Relaxed structures from a DFT study of a Si dangling bond (backed by three Si) near the interface of HfSiO4 on Si(001)

They can include metastable forms and reference structures, such as a clean host or a free molecule. Learned potentials proposed many of the starting structures, and made any amorphous part.

A periodic cell (H3Hf19O88Si123, net moment 1 μB), relaxed in HSE06:
233
Lattice="10.8885 0 0 0 10.8885 0 -1.2979 0.0441 32.6726" pbc="T T T"
O 1.196 3.937 0.101
O 3.598 6.822 0.1
O 9.249 1.427 0.166
Si 4.823 5.772 0.446
Si 0.248 5.227 0.475
Si 5.61 10.261 0.47
Si 8.11 2.502 0.639
Si 10.356 0.35 0.708
Si 2.548 7.927 0.736
Si 7.399 8.686 0.713
Si 2.276 2.889 0.771
Si 9.328 4.183 1.745
Si 6.481 1.246 1.773
Si 6.451 6.863 1.805
Si 3.843 4.156 1.919
Si 3.833 9.532 1.869
Si 9.202 9.573 1.902
Si 1.04 1.416 2.066
Si 1.104 6.73 2.074
Si 7.89 5.489 3.1
Si 5.192 2.69 3.159
Si 10.56 8.172 3.239
Si 2.464 10.886 3.246
Si 7.851 0.029 3.283
Si 10.576 2.851 3.302
Si 5.122 8.152 3.283
Si 2.505 5.432 3.397
Si 6.561 4.09 4.506
Si 3.808 1.388 4.583
Si 9.22 1.43 4.61
Si 9.189 6.818 4.575
Si 1.078 9.528 4.582
Si 6.499 9.531 4.619
Si 1.079 4.105 4.693
Si 3.819 6.833 4.707
Si 10.609 0.037 5.921
Si 5.216 5.432 5.945
Si 5.147 0.024 5.96
Si 2.443 2.712 5.985
Si 7.875 2.774 5.961
Si 10.575 5.492 5.966
Si 2.42 8.2 5.995
Si 7.861 8.171 5.968
Si 1.072 1.358 7.337
Si 6.515 1.394 7.301
Si 3.821 4.097 7.299
Si 9.238 4.118 7.337
Si 1.05 6.839 7.325
Si 6.529 6.802 7.348
Si 3.788 9.564 7.344
Si 9.248 9.555 7.281
Si 7.881 0.018 8.637
Si 2.441 5.468 8.636
Si 2.43 0.019 8.715
Si -0.287 2.741 8.681
Si 5.169 2.75 8.665
Si 7.889 5.461 8.72
Si -0.296 8.207 8.666
Si 5.151 8.18 8.687
Si 3.822 1.403 10.027
Si 9.213 1.372 10.02
Si 1.105 4.113 10.014
Si 3.769 6.818 10.036
Si 9.251 6.854 10.042
Si 6.541 9.55 10.025
Si 6.508 4.093 10.061
Si 1.061 9.529 10.054
Si 5.183 0.038 11.371
Si 7.847 2.7 11.41
Si 2.492 2.783 11.377
Si -0.253 5.488 11.357
Si 5.138 5.473 11.397
Si 2.419 8.167 11.422
Si 7.884 8.192 11.413
Si -0.321 10.896 11.369
Si 1.101 1.381 12.619
Si 9.246 4.118 12.647
Si 3.831 9.559 12.704
Si 6.484 1.354 12.833
Si 3.829 4.124 12.816
Si 1.067 6.802 12.81
Si 6.492 6.833 12.753
Si 9.228 9.56 12.789
Si -0.234 2.76 13.913
Si 2.444 0.044 13.987
Si 7.853 5.402 14.025
Si -0.323 8.172 14.144
Si 5.169 8.249 14.125
Si 5.153 2.748 14.225
Si 2.469 5.478 14.19
Si 7.841 10.862 14.196
Si 9.308 1.45 15.271
Si 1.054 4.04 15.4
Si 9.085 6.824 15.412
Si 1.153 9.561 15.372
Si 3.668 1.384 15.489
Si 3.859 6.878 15.53
Si 6.607 4.076 15.557
Si 6.517 9.493 15.673
Si -0.133 0.19 16.565
Si -0.501 5.306 16.562
Si 5.628 5.88 16.688
Si 8.359 2.968 16.779
Si 2.736 8.533 16.804
Si 4.892 10.793 16.813
Si 2.004 2.44 16.863
Si 7.325 7.545 16.874
O 9.361 4.204 17.216
O 0.899 1.263 17.316
O 3.84 9.648 17.507
H 9.988 10.335 17.593
O 0.307 6.183 17.66
O 5.348 0.814 18.104
O 8.211 2.058 18.093
H 5.244 5.518 18.075
O 2.071 8.212 18.263
O 2.349 2.967 18.351
O 7.638 7.537 18.485
Hf 0.585 7.169 19.293
O 3.153 0.651 19.62
Si 4.783 1.005 19.601
O -0.323 0.453 19.826
O 9.917 8.563 19.764
Hf 3.195 9.424 19.883
Hf 8.832 1.73 19.951
Hf 1.523 2.111 19.986
O 9.814 5.89 20.006
O 4.15 7.74 20.064
O 5.087 2.455 20.219
O -0.116 3.264 20.153
O 7.5 0.4 20.302
O 4.341 5.058 20.251
O 1.952 6.26 20.303
O 1.27 9.224 20.32
O 8.329 3.645 20.446
Hf 8.243 7.296 20.355
Si -0.228 9.847 20.495
O 5.198 10.546 20.47
Si 9.716 4.395 20.72
Si 3.517 6.383 20.72
Si 4.249 3.63 21.003
O 2.71 3.184 21.085
O 7.59 8.992 21.263
Si 6.619 10.369 21.438
O 7.055 6.235 21.658
O 1.385 0.956 21.883
O 3.167 9.769 22.049
O 9.328 1.658 22.104
O -0.617 9.908 22.055
O 9.959 4.741 22.293
O 3.619 6.604 22.296
O 9.291 7.367 22.341
O 4.908 3.883 22.495
O 5.736 9.25 22.605
Si 2.66 0.3 22.711
O 6.916 0.568 22.654
O 3.819 1.361 22.93
Si 8.019 1.669 23.121
Si 9.659 6.045 23.215
Hf 7.346 8.008 23.187
Hf -0.188 0.394 23.307
Hf 6.56 5.042 23.325
Hf 4.132 8.202 23.332
O 7.341 3.11 23.365
O 5.737 6.967 23.888
O 8.252 5.907 24.05
O 2.087 7.992 24.032
O 1.839 10.898 24.091
Hf 4.564 2.692 24.2
O 0.044 6.194 24.172
O 8.906 0.995 24.348
O 7.853 9.13 24.661
Si 1.337 6.823 24.884
O 5.667 1.321 25.021
O -0.241 10.031 24.951
O 5.625 4.387 25.163
O 2.427 5.667 25.224
O 3.962 9.212 25.183
O 3.008 3.127 25.332
Hf 1.733 9.439 25.722
Hf 8.856 10.319 25.798
Si 2.524 4.393 26.216
O 0.951 7.687 26.195
Si 5.906 1.105 26.58
Si 4.513 9.283 26.709
O 7.436 0.674 26.919
O 1.073 4.27 26.946
O -1.068 1.175 26.964
O 5.635 8.18 27.088
O 5.047 10.747 27.082
Hf 5.711 4.43 27.212
O 1.193 10.644 27.204
O 5.636 2.504 27.304
O 3.591 4.615 27.448
O 8.974 9.18 27.415
O 3.149 9.119 27.542
O 7.625 4.723 27.741
Si 0.2 0.776 27.827
O 1.12 2.012 28.41
Si 5.787 7.657 28.639
Hf 8.401 1.095 28.68
O 5.179 6.149 28.651
Hf 0.593 4.093 28.787
O 9.563 3.209 28.885
Si 8.467 8.894 28.912
Si 8.642 4.597 28.989
O 7.371 7.691 29.006
O 3.524 0.842 29.086
O -0.926 5.604 29.072
O -0.594 0.298 29.189
O 7.842 10.269 29.476
Si 2.296 1.692 29.591
O 5.253 3.816 29.558
O 4.895 8.563 29.613
Hf 3.676 5.04 29.711
O 1.61 5.712 29.652
Hf 3.343 9.779 29.695
O 7.174 2.078 29.785
O -1.094 8.504 29.83
O 2.399 3.306 29.894
O 1.606 8.784 29.942
O 7.724 4.55 30.331
Si 6.552 3.399 30.435
Hf 0.167 7.011 30.411
O 1.561 0.673 30.621
Hf 0.182 10.099 30.752
O 3.96 5.382 31.601
O 3.836 10.268 31.594
O -0.945 6.093 31.742
O 6.128 3.188 31.97
O 0.405 8.418 32.068
O -1.039 10.787 32.072
H 1.674 2.232 32.346

A periodic cell (H3Hf19O88Si123, charge -1), relaxed in HSE06:
233
Lattice="10.8885 0 0 0 10.8885 0 -1.2979 0.0441 32.6726" pbc="T T T"
O 1.195 3.94 0.115
O 3.596 6.819 0.103
O 9.251 1.427 0.175
Si 7.55 8.552 0.341
Si 0.245 5.228 0.491
Si 4.854 5.804 0.48
Si 5.721 10.139 0.462
Si 10.323 0.312 0.732
Si 8.1 2.486 0.655
Si 2.275 2.89 0.789
Si 2.563 7.933 0.757
Si 9.313 4.187 1.748
Si 6.475 1.205 1.767
Si 6.501 6.973 1.758
Si 3.852 4.163 1.923
Si 3.871 9.537 1.865
Si 9.104 9.526 1.856
Si 1.03 1.402 2.063
Si 1.097 6.741 2.082
Si 5.2 2.68 3.149
Si 7.864 5.521 3.071
Si 10.533 8.2 3.212
Si 2.473 10.88 3.235
Si 7.862 0.019 3.278
Si 10.57 2.847 3.299
Si 5.13 8.139 3.281
Si 2.505 5.437 3.399
Si 6.56 4.102 4.488
Si 3.808 1.389 4.575
Si 9.209 1.43 4.608
Si 9.187 6.823 4.556
Si 1.07 9.529 4.566
Si 6.495 9.535 4.613
Si 1.074 4.106 4.687
Si 3.817 6.842 4.708
Si 10.608 0.04 5.913
Si 5.212 5.433 5.938
Si 5.145 0.026 5.955
Si 2.441 2.713 5.978
Si 7.871 2.787 5.951
Si 10.567 5.498 5.955
Si 2.41 8.205 5.987
Si 7.859 8.173 5.957
Si 1.07 1.36 7.331
Si 6.513 1.402 7.293
Si 3.818 4.099 7.294
Si 9.232 4.125 7.331
Si 1.043 6.844 7.318
Si 6.526 6.804 7.34
Si 3.782 9.567 7.337
Si 9.246 9.558 7.273
Si 7.879 0.023 8.628
Si 2.437 5.472 8.629
Si 2.427 0.022 8.711
Si -0.291 2.746 8.674
Si 5.166 2.752 8.661
Si 7.886 5.466 8.717
Si -0.301 8.211 8.663
Si 5.147 8.182 8.679
Si 3.819 1.405 10.024
Si 9.211 1.375 10.014
Si 1.101 4.116 10.008
Si 3.766 6.82 10.03
Si 9.247 6.858 10.04
Si 6.537 9.554 10.018
Si 6.505 4.096 10.058
Si 1.058 9.531 10.051
Si 5.181 0.04 11.367
Si 7.845 2.703 11.407
Si 2.489 2.787 11.374
Si -0.256 5.491 11.354
Si 5.135 5.476 11.394
Si 2.417 8.169 11.418
Si 7.88 8.197 11.409
Si -0.323 10.9 11.366
Si 1.099 1.384 12.618
Si 9.244 4.121 12.645
Si 3.83 9.562 12.702
Si 6.482 1.357 12.831
Si 3.826 4.127 12.815
Si 1.065 6.805 12.807
Si 6.49 6.836 12.751
Si 9.225 9.563 12.787
Si -0.235 2.762 13.912
Si 2.442 0.047 13.986
Si 7.851 5.405 14.024
Si -0.326 8.174 14.143
Si 5.167 8.252 14.125
Si 5.151 2.751 14.224
Si 2.466 5.48 14.189
Si 7.838 10.865 14.195
Si 9.307 1.452 15.271
Si 1.053 4.041 15.402
Si 9.084 6.826 15.414
Si 1.151 9.562 15.372
Si 3.667 1.386 15.491
Si 3.857 6.881 15.53
Si 6.606 4.078 15.557
Si 6.515 9.494 15.675
Si -0.134 0.191 16.564
Si -0.502 5.307 16.562
Si 5.626 5.882 16.689
Si 8.359 2.968 16.78
Si 2.735 8.535 16.806
Si 4.891 10.795 16.815
Si 2.002 2.44 16.866
Si 7.325 7.546 16.878
O 9.361 4.205 17.219
O 0.897 1.263 17.318
O 3.839 9.65 17.513
H 9.986 10.338 17.593
O 0.305 6.183 17.663
O 5.346 0.817 18.107
O 8.214 2.058 18.096
H 5.242 5.521 18.076
O 2.07 8.213 18.266
O 2.347 2.964 18.357
O 7.637 7.535 18.49
Hf 0.586 7.168 19.295
O 3.154 0.652 19.625
Si 4.784 1.005 19.606
O -0.32 0.451 19.829
O 9.921 8.562 19.768
Hf 3.197 9.424 19.889
Hf 8.835 1.726 19.954
Hf 1.525 2.11 19.994
O 9.815 5.888 20.01
O 4.149 7.738 20.07
O 5.087 2.454 20.227
O -0.114 3.264 20.157
O 7.501 0.398 20.302
O 4.343 5.055 20.261
O 1.953 6.257 20.304
O 1.273 9.223 20.326
O 8.33 3.643 20.444
Hf 8.241 7.293 20.362
Si -0.226 9.845 20.5
O 5.201 10.545 20.472
Si 9.716 4.393 20.723
Si 3.518 6.381 20.727
Si 4.252 3.627 21.016
O 2.711 3.185 21.091
O 7.596 8.992 21.266
Si 6.622 10.368 21.442
O 7.058 6.233 21.662
O 1.388 0.955 21.887
O 9.33 1.656 22.102
O 3.171 9.773 22.052
O -0.615 9.906 22.058
O 9.956 4.738 22.295
O 3.617 6.601 22.302
O 9.293 7.366 22.342
O 4.91 3.88 22.508
O 5.742 9.252 22.604
Si 2.663 0.303 22.72
O 6.92 0.572 22.654
O 3.819 1.367 22.937
Si 8.025 1.67 23.124
Si 9.661 6.044 23.217
Hf 7.35 8.01 23.195
Hf -0.186 0.388 23.32
Hf 6.559 5.038 23.346
Hf 4.135 8.205 23.335
O 7.352 3.114 23.368
O 5.74 6.97 23.89
O 2.097 7.989 24.04
O 8.256 5.91 24.055
O 1.841 10.898 24.097
Hf 4.56 2.694 24.223
O 0.05 6.193 24.165
O 8.911 0.998 24.35
O 7.859 9.138 24.661
Si 1.338 6.823 24.889
O 5.66 1.312 25.028
O -0.244 10.03 24.952
O 5.626 4.383 25.171
O 2.423 5.664 25.23
O 3.982 9.224 25.164
O 2.997 3.127 25.339
Hf 1.748 9.434 25.742
Hf 8.861 10.322 25.815
Si 2.518 4.394 26.23
O 0.938 7.687 26.192
Si 5.902 1.097 26.589
Si 4.511 9.273 26.703
O 7.437 0.68 26.922
O -1.069 1.175 26.972
O 1.067 4.274 26.957
O 5.624 8.159 27.068
O 5.053 10.732 27.09
Hf 5.704 4.425 27.246
O 1.188 10.66 27.193
O 5.614 2.496 27.303
O 8.98 9.179 27.421
O 3.588 4.615 27.452
O 3.125 9.115 27.496
Si 0.2 0.781 27.839
O 7.624 4.711 27.753
O 1.12 2.017 28.421
Si 5.785 7.655 28.63
Hf 8.403 1.095 28.693
O 5.178 6.146 28.658
Hf 0.594 4.099 28.805
O 9.566 3.203 28.898
Si 8.47 8.89 28.922
Si 8.645 4.592 29.003
O 7.37 7.69 28.983
O 3.521 0.847 29.092
O -0.926 5.599 29.078
O -0.592 0.296 29.197
O 7.84 10.269 29.471
Si 2.296 1.696 29.605
O 5.258 3.821 29.555
O 4.881 8.578 29.568
Hf 3.674 5.048 29.747
O 1.613 5.716 29.661
Hf 3.342 9.793 29.738
O 7.165 2.081 29.777
O -1.095 8.503 29.841
O 2.401 3.31 29.906
O 1.603 8.79 29.944
O 7.725 4.544 30.342
Si 6.549 3.397 30.447
Hf 0.175 7.022 30.44
O 1.56 0.676 30.631
Hf 0.177 10.103 30.779
O 3.961 5.385 31.619
O 3.823 10.242 31.606
O -0.933 6.087 31.749
O 6.122 3.174 31.974
O 0.414 8.423 32.08
O -1.052 10.788 32.081
H 1.672 2.242 32.356

A periodic cell (H7Hf38O176Si246, charge +1), relaxed in HSE06:
467
Lattice="10.8885 10.8885 0 -10.8885 10.8885 0 -1.2979 0.0441 32.6726" pbc="T T T"
O 1.19 3.937 0.103
O 3.599 6.837 0.112
O 1.189 14.823 0.093
O 3.6 17.71 0.09
O -1.638 12.314 0.158
O 9.239 12.323 0.171
Si 4.797 5.762 0.424
Si -5.259 10.247 0.45
Si 4.829 16.665 0.437
Si 0.245 5.232 0.468
Si 5.534 10.35 0.494
Si 0.247 16.115 0.47
Si -3.46 8.658 0.637
Si -2.779 13.386 0.632
Si 8.111 13.416 0.633
Si 2.528 7.93 0.731
Si -0.537 11.234 0.706
Si 10.372 11.276 0.69
Si 2.557 18.82 0.727
Si 2.28 2.89 0.753
Si 2.271 13.776 0.765
Si 7.277 8.803 1.101
Si -1.563 4.198 1.743
Si -1.558 15.063 1.736
Si 6.44 6.799 1.836
Si -4.441 6.879 1.798
Si -4.397 12.125 1.765
Si 6.474 12.183 1.778
Si 3.848 4.147 1.913
Si -7.035 9.525 1.86
Si 3.793 9.545 1.879
Si -1.705 9.576 1.894
Si 9.274 9.577 1.921
Si 3.839 15.05 1.903
Si 1.057 1.42 2.066
Si 1.095 6.73 2.074
Si 1.03 12.311 2.062
Si 1.122 17.609 2.063
Si -3.006 5.5 3.099
Si -2.975 16.35 3.128
Si -0.339 8.181 3.234
Si -8.409 10.877 3.238
Si -5.687 13.567 3.154
Si 5.176 13.599 3.174
Si -0.308 2.857 3.29
Si -5.76 8.151 3.291
Si 5.112 8.184 3.291
Si -3.034 10.92 3.29
Si 2.441 10.9 3.263
Si 7.818 10.92 3.281
Si -0.315 13.741 3.307
Si -0.297 19.034 3.263
Si 2.505 5.428 3.385
Si 2.513 16.317 3.399
Si -4.325 14.959 4.514
Si 6.564 14.984 4.505
Si -1.7 6.822 4.573
Si -4.387 9.534 4.625
Si 1.067 9.524 4.586
Si 6.492 9.538 4.645
Si -7.077 12.274 4.58
Si -1.667 12.315 4.611
Si 3.802 12.282 4.589
Si 9.237 12.312 4.599
Si -1.694 17.703 4.589
Si 1.098 20.414 4.587
Si 1.083 4.104 4.691
Si 3.822 6.817 4.703
Si 1.082 14.995 4.693
Si 3.828 17.717 4.705
Si -0.281 10.923 5.931
Si 10.617 10.914 5.921
Si -5.664 16.314 5.948
Si 2.448 2.709 5.982
Si -0.313 5.493 5.961
Si -3.025 8.172 5.972
Si 2.425 8.202 5.989
Si 7.865 8.169 5.976
Si -5.74 10.913 5.964
Si 5.136 10.924 5.976
Si 2.442 13.604 5.994
Si -3.009 13.653 5.972
Si 7.872 13.652 5.951
Si 5.22 16.319 5.954
Si -0.306 16.376 5.978
Si 2.432 19.082 6.001
Si -1.646 4.11 7.326
Si -4.356 6.801 7.349
Si 1.056 6.835 7.32
Si -7.096 9.564 7.347
Si -1.64 9.552 7.286
Si 3.785 9.561 7.347
Si 9.252 9.555 7.285
Si -9.812 12.246 7.333
Si 1.073 12.245 7.34
Si -4.373 12.279 7.308
Si 6.518 12.284 7.306
Si -7.067 14.982 7.3
Si -1.649 15.004 7.341
Si 3.824 14.985 7.304
Si 1.056 17.728 7.33
Si -4.358 17.687 7.35
Si 2.443 5.466 8.638
Si -3.007 10.903 8.645
Si 7.883 10.906 8.642
Si 2.444 16.355 8.644
Si -0.285 2.739 8.68
Si -2.995 5.453 8.715
Si -5.734 8.178 8.691
Si -0.29 8.205 8.667
Si 5.152 8.179 8.689
Si -8.458 10.906 8.716
Si 2.429 10.907 8.72
Si -5.717 13.637 8.671
Si -0.285 13.628 8.688
Si 5.171 13.639 8.673
Si -2.996 16.347 8.724
Si -0.292 19.094 8.673
Si -1.672 1.372 10.02
Si 1.105 4.11 10.012
Si -7.115 6.818 10.038
Si -1.632 6.847 10.037
Si 3.771 6.816 10.036
Si -4.347 9.547 10.029
Si 6.541 9.548 10.026
Si -7.068 12.289 10.028
Si -1.674 12.259 10.022
Si 3.823 12.288 10.029
Si 1.106 15 10.016
Si -1.636 17.741 10.044
Si -4.376 4.093 10.062
Si -9.824 9.53 10.056
Si 1.063 9.527 10.057
Si -4.379 14.981 10.063
Si -3.038 2.7 11.413
Si -5.747 5.472 11.4
Si -0.252 5.484 11.359
Si -8.466 8.168 11.425
Si -3.001 8.186 11.413
Si 2.422 8.166 11.425
Si -11.207 10.897 11.372
Si -5.706 10.924 11.374
Si -0.319 10.895 11.372
Si 5.183 10.923 11.375
Si -3.039 13.589 11.414
Si -8.397 13.669 11.38
Si 2.493 13.669 11.38
Si -5.749 16.361 11.4
Si -0.252 16.375 11.361
Si -3.003 19.079 11.416
Si -1.641 4.117 12.649
Si -9.787 12.269 12.622
Si 1.102 12.268 12.621
Si -1.642 15.006 12.649
Si -7.057 9.558 12.707
Si 3.832 9.556 12.707
Si -4.393 6.832 12.753
Si 1.071 6.801 12.809
Si -1.659 9.557 12.788
Si -4.404 12.242 12.832
Si 6.487 12.242 12.832
Si -7.059 15.01 12.816
Si 3.831 15.01 12.815
Si -4.395 17.721 12.753
Si 1.07 17.691 12.809
Si -1.659 20.448 12.79
Si -0.234 2.758 13.917
Si -0.234 13.647 13.915
Si -3.032 5.403 14.028
Si -8.444 10.933 13.991
Si 2.445 10.932 13.991
Si -3.033 16.293 14.027
Si -5.719 8.246 14.128
Si -0.32 8.171 14.145
Si 5.168 8.245 14.129
Si -0.32 19.061 14.145
Si 2.47 5.476 14.191
Si -3.046 10.86 14.196
Si 7.843 10.861 14.198
Si -5.736 13.635 14.227
Si 5.154 13.635 14.227
Si 2.471 16.365 14.19
Si -1.583 1.448 15.272
Si -1.583 12.335 15.27
Si 1.056 4.04 15.399
Si -1.799 6.827 15.413
Si -9.738 9.56 15.372
Si 1.151 9.559 15.372
Si 1.056 14.929 15.396
Si -1.8 17.716 15.413
Si -7.029 6.875 15.53
Si 3.858 6.875 15.531
Si -7.219 12.276 15.49
Si 3.67 12.275 15.489
Si -4.279 4.074 15.554
Si -4.28 14.963 15.553
Si -4.368 9.49 15.672
Si 6.52 9.489 15.672
Si -0.498 5.304 16.564
Si -11.022 11.078 16.566
Si -0.134 11.079 16.565
Si -0.498 16.193 16.563
Si -5.26 5.876 16.688
Si -5.261 16.764 16.689
Si -2.528 2.968 16.783
Si -8.153 8.532 16.805
Si 2.735 8.532 16.806
Si -5.996 10.792 16.812
Si 4.893 10.791 16.812
Si -2.529 13.856 16.78
Si -3.56 7.543 16.874
Si -8.885 13.328 16.865
Si 2.003 13.329 16.862
Si -3.56 18.431 16.874
O -1.522 4.2 17.217
O -1.522 15.088 17.215
O -9.99 12.151 17.314
O 0.898 12.152 17.313
O -7.05 9.649 17.504
O 3.838 9.648 17.504
H -0.902 10.335 17.592
H -0.901 21.222 17.593
O 0.309 6.182 17.661
O 0.308 17.07 17.66
O -2.685 2.061 18.097
H -5.644 5.51 18.073
O -5.54 11.7 18.103
O 5.35 11.698 18.103
O -2.686 12.95 18.094
H -5.644 16.399 18.074
O -8.816 8.209 18.263
O 2.072 8.21 18.264
O 2.348 13.858 18.349
O -8.541 13.857 18.351
O -3.251 7.539 18.483
O -3.252 18.427 18.483
Hf 0.585 7.169 19.294
Hf 0.584 18.058 19.293
O -7.737 11.541 19.618
O 3.151 11.541 19.617
Si -6.106 11.894 19.6
Si 4.782 11.893 19.6
O -0.973 8.565 19.763
O -11.216 11.344 19.825
O -0.327 11.345 19.823
O -0.975 19.453 19.764
Hf -7.696 9.425 19.883
Hf 3.194 9.425 19.883
Hf -2.06 1.732 19.954
O -1.076 5.892 20.007
Hf -2.06 12.622 19.95
Hf -9.368 13.001 19.987
Hf 1.521 13.002 19.983
O -1.077 16.78 20.005
O -6.74 7.742 20.065
O 4.15 7.742 20.063
O -0.118 3.265 20.154
O -5.804 13.345 20.215
O 5.085 13.345 20.213
O -0.119 14.154 20.151
O -6.549 15.948 20.249
O 4.338 15.949 20.245
O 1.951 6.262 20.306
O -9.621 9.227 20.316
O 1.268 9.228 20.317
O -3.391 11.292 20.304
O 7.496 11.291 20.305
O 1.949 17.15 20.304
Hf -2.645 7.299 20.353
O -2.562 14.536 20.449
Hf -2.647 18.188 20.353
O -2.561 3.648 20.451
Si -0.231 9.85 20.491
O -5.692 10.547 20.471
O 5.195 10.547 20.472
Si -0.232 20.738 20.493
Si -1.173 4.397 20.722
Si 3.517 6.385 20.719
Si -1.173 15.286 20.72
Si 3.515 17.273 20.718
Si -6.641 14.519 20.998
Si 4.247 14.52 20.995
O -8.18 14.073 21.085
O 2.709 14.073 21.082
O -3.299 8.993 21.263
O 7.584 8.993 21.263
Si -4.271 10.37 21.437
Si 6.615 10.371 21.438
O -3.834 6.238 21.656
O -3.837 17.127 21.658
O -9.506 11.846 21.882
O 1.382 11.847 21.88
O -7.725 9.768 22.048
O 3.163 9.768 22.049
O -1.563 1.658 22.107
O -0.619 9.912 22.052
O -1.563 12.55 22.104
O -0.619 20.798 22.054
O -0.928 4.743 22.293
O -7.27 6.602 22.295
O 3.621 6.605 22.296
O -1.598 7.369 22.343
O -0.929 15.632 22.292
O -1.602 18.257 22.341
O -5.982 14.772 22.492
O 4.906 14.773 22.488
O -5.153 9.25 22.604
O 5.73 9.25 22.61
Si -8.232 11.188 22.709
Si 2.657 11.189 22.706
O -3.974 11.455 22.656
O 6.913 11.456 22.656
O -7.07 12.246 22.93
O 3.817 12.247 22.928
Si -2.873 12.559 23.12
Si 8.015 12.558 23.123
Si -1.23 6.046 23.216
Hf -3.544 8.009 23.186
Si -1.231 16.935 23.214
Hf -3.548 18.896 23.185
Hf -4.328 5.044 23.315
Hf -6.757 8.201 23.328
Hf 4.128 8.2 23.334
Hf -11.08 11.285 23.304
Hf -0.191 11.29 23.299
Hf -4.33 15.933 23.317
O -3.551 3.112 23.363
O -3.557 13.997 23.366
O -5.152 6.968 23.886
O 5.734 6.966 23.891
O -2.64 5.908 24.048
O -8.802 7.992 24.034
O 2.075 7.994 24.024
O -2.639 16.794 24.048
O -9.053 10.9 24.09
O 1.836 10.901 24.086
O 0.037 6.192 24.182
Hf -6.319 13.577 24.191
Hf 4.564 13.583 24.189
O 0.039 17.086 24.175
O -1.984 11.887 24.347
O 8.901 11.881 24.35
O -3.037 9.132 24.662
O 7.849 9.124 24.664
Si 1.335 6.822 24.883
O -0.241 10.034 24.949
Si 1.334 17.711 24.886
O -5.222 12.207 25.025
O 5.679 12.224 25.013
O -0.242 20.919 24.95
O -5.266 4.392 25.158
O 2.432 5.671 25.222
O -6.929 9.22 25.179
O 3.94 9.196 25.201
O -5.261 15.277 25.163
O 2.422 16.554 25.228
O -7.872 14.017 25.328
O 3.012 14.014 25.331
Hf -9.16 9.441 25.715
Hf 1.716 9.442 25.706
Hf -2.036 10.325 25.792
Hf 8.853 10.315 25.793
Si 2.528 4.394 26.209
O 0.958 7.686 26.197
Si 2.524 15.278 26.215
O 0.951 18.577 26.197
Si -4.982 11.996 26.582
Si 5.906 12.001 26.571
Si -6.374 9.284 26.702
Si 4.509 9.29 26.718
O 1.077 4.269 26.939
O 7.428 11.546 26.921
O -3.447 11.571 26.919
O -1.076 1.174 26.965
O -1.058 12.064 26.965
O 1.076 15.15 26.951
O -5.256 8.176 27.077
O 5.647 8.207 27.105
O -5.832 10.743 27.088
O 5.021 10.769 27.062
Hf -5.175 4.435 27.197
O -9.7 10.639 27.209
O 1.201 10.634 27.211
Hf -5.171 15.319 27.199
O -5.252 13.394 27.308
O 5.653 13.397 27.304
O -1.913 9.188 27.412
O -7.296 15.504 27.448
O 3.592 15.5 27.448
O -1.914 20.068 27.417
O -7.736 9.122 27.54
O 3.167 9.115 27.585
O -3.263 4.732 27.734
O -3.259 15.61 27.741
Si -10.694 11.663 27.823
Si 0.208 11.66 27.826
O -9.773 12.9 28.407
O 1.131 12.891 28.415
O -5.706 6.146 28.647
Si -5.102 7.656 28.628
Si 5.791 7.661 28.646
O -5.708 17.041 28.641
Hf -2.482 11.989 28.677
Hf 8.395 11.977 28.675
Hf 0.591 4.092 28.776
Hf 0.598 14.973 28.79
O -1.327 3.214 28.878
Si -2.423 8.9 28.905
O -1.323 14.095 28.889
Si -2.419 19.781 28.912
Si -2.247 4.601 28.98
O -3.518 7.696 29
Si -2.243 15.484 28.989
O -3.513 18.575 29.018
O -0.927 5.609 29.066
O -7.368 11.731 29.081
O 3.539 11.72 29.103
O -0.922 16.489 29.077
O -11.487 11.188 29.19
O -0.589 11.19 29.191
O -3.042 10.275 29.477
O 7.841 10.264 29.483
O 1.609 5.712 29.646
O 4.905 8.55 29.645
O -5.995 8.56 29.602
Si -8.596 12.582 29.585
Si 2.307 12.573 29.596
O -5.638 14.708 29.564
O 5.253 14.699 29.556
Hf 3.677 5.041 29.687
Hf -7.545 9.777 29.674
Hf 3.343 9.763 29.683
Hf 3.682 15.925 29.703
O 1.613 16.595 29.655
O -1.095 8.507 29.823
O -3.713 12.969 29.786
O 7.181 12.963 29.797
O -1.091 19.391 29.831
O -9.286 8.785 29.936
O -8.491 14.196 29.887
O 2.406 14.186 29.9
O 1.606 8.774 29.951
O -3.164 4.552 30.325
O -3.164 15.44 30.332
Si -4.334 3.401 30.427
Hf 0.16 7.009 30.392
Si -4.336 14.289 30.432
Hf 0.168 17.895 30.405
O 1.577 11.543 30.627
O -9.332 11.566 30.621
Hf -10.702 10.097 30.741
Hf 0.179 10.096 30.747
O 3.961 5.399 31.591
O -7.047 10.263 31.579
O 3.88 10.253 31.609
O 3.97 16.272 31.597
O -0.945 6.094 31.737
O -0.95 16.99 31.745
H -4.328 8.298 31.945
O -4.761 14.082 31.97
O 6.125 14.087 31.966
O 0.394 8.416 32.065
O -11.939 10.779 32.068
O -1.029 10.785 32.079
O 0.406 19.313 32.067
H -9.22 13.126 32.322
H 1.665 13.113 32.342
